Relaxed structures from a DFT study of the reaction Sn (adatom) + Ge (top layer) → Sn (top layer) + Ge (adatom) (an adatom's exchange into the top layer) on clean Ge(001)-2×1

They can include metastable forms and reference structures, such as a clean host or a free molecule. Learned potentials proposed many of the starting structures, and made any amorphous part.

A slab (Ge112H32Sn), relaxed in r2SCAN+rVV10 with the first 64 atoms held:
145
Lattice="16.001 0 0 0 16.001 0 0 0 25" pbc="T T F"
H 2 0.829 6
H 6 0.829 6
H 10.001 0.829 6
H 14.001 0.829 6
H 2 3.171 6
H 6 3.171 6
H 10.001 3.171 6
H 14.001 3.171 6
H 2 4.829 6
H 6 4.829 6
H 10.001 4.829 6
H 14.001 4.829 6
H 2 7.171 6
H 6 7.171 6
H 10.001 7.171 6
H 14.001 7.171 6
H 2 8.83 6
H 6 8.83 6
H 10.001 8.83 6
H 14.001 8.83 6
H 2 11.172 6
H 6 11.172 6
H 10.001 11.172 6
H 14.001 11.172 6
H 2 12.83 6
H 6 12.83 6
H 10.001 12.83 6
H 14.001 12.83 6
H 2 15.172 6
H 6 15.172 6
H 10.001 15.172 6
H 14.001 15.172 6
Ge 2 2 7
Ge 6 2 7
Ge 10.001 2 7
Ge 14.001 2 7
Ge 2 6 7
Ge 6 6 7
Ge 10.001 6 7
Ge 14.001 6 7
Ge 2 10.001 7
Ge 6 10.001 7
Ge 10.001 10.001 7
Ge 14.001 10.001 7
Ge 2 14.001 7
Ge 6 14.001 7
Ge 10.001 14.001 7
Ge 14.001 14.001 7
Ge 0 2 8.414
Ge 4 2 8.414
Ge 8.001 2 8.414
Ge 12.001 2 8.414
Ge 0 6 8.414
Ge 4 6 8.414
Ge 8.001 6 8.414
Ge 12.001 6 8.414
Ge 0 10.001 8.414
Ge 4 10.001 8.414
Ge 8.001 10.001 8.414
Ge 12.001 10.001 8.414
Ge 0 14.001 8.414
Ge 4 14.001 8.414
Ge 8.001 14.001 8.414
Ge 12.001 14.001 8.414
Ge 4.022 0.007 9.816
Ge 7.944 0.001 9.823
Ge 11.989 0.008 9.81
Ge 15.948 0.003 9.813
Ge 4.053 3.993 9.835
Ge 7.984 4 9.823
Ge 12.068 3.999 9.825
Ge 15.989 3.996 9.828
Ge 4 8.001 9.835
Ge 7.942 8.001 9.827
Ge 12.022 8.007 9.841
Ge 15.95 8 9.831
Ge 4.066 11.997 9.82
Ge 7.988 11.998 9.819
Ge 12.051 11.991 9.811
Ge 15.987 12.001 9.824
Ge 10.032 4 11.138
Ge 2.036 11.958 11.142
Ge 10.029 11.998 11.141
Ge 1.982 15.996 11.137
Ge 2.02 3.987 11.173
Ge 1.963 8.017 11.185
Ge 9.97 8.015 11.163
Ge 9.964 15.985 11.165
Ge 5.976 0.003 11.319
Ge 13.958 0.038 11.268
Ge 6.029 4.002 11.333
Ge 14.038 4.013 11.337
Ge 5.968 7.996 11.321
Ge 13.994 8.023 11.346
Ge 6.036 11.988 11.319
Ge 14.01 11.974 11.301
Ge 9.994 2.003 12.534
Ge 9.999 5.998 12.533
Ge 2.097 13.982 12.485
Ge 1.964 1.962 12.568
Ge 1.999 5.992 12.553
Ge 1.961 10.012 12.598
Ge 10.001 10.024 12.56
Ge 10.024 13.974 12.555
Ge 13.945 14.028 12.648
Ge 6.003 2 12.788
Ge 13.975 2.001 12.786
Ge 5.992 6.002 12.793
Ge 14.002 6.014 12.798
Ge 5.98 9.987 12.781
Ge 14.043 10.015 12.835
Ge 6.026 13.998 12.757
Ge 0.07 14.041 13.836
Ge 8.086 1.869 14.134
Ge 3.91 2.131 14.129
Ge 11.906 2.168 14.133
Ge 3.908 5.877 14.145
Ge 11.913 5.865 14.128
Ge 8.083 6.122 14.127
Ge 0.081 6.169 14.147
Ge 8.061 9.874 14.126
Ge 3.911 10.141 14.139
Ge 11.94 10.103 14.132
Ge 3.966 13.804 14.113
Ge 11.967 13.931 14.122
Ge 8.088 14.112 14.116
Ge 0.035 1.907 14.174
Ge 0.118 10.022 14.233
Ge 11.026 0.038 14.879
Ge 8.983 3.999 14.926
Ge 3.005 8.015 14.918
Ge 11.012 7.989 14.887
Ge 3.14 15.952 14.892
Ge 0.982 4.041 14.963
Ge 8.903 11.991 14.984
Ge 0.904 12.13 15.383
Ge 0.713 15.874 15.492
Ge 0.634 8.047 15.747
Ge 8.63 7.999 15.725
Ge 8.644 15.986 15.725
Ge 3.384 3.998 15.752
Ge 11.376 4.017 15.755
Ge 3.438 12.008 15.777
Sn 11.469 12.024 15.999
Ge 15.355 13.843 16.303
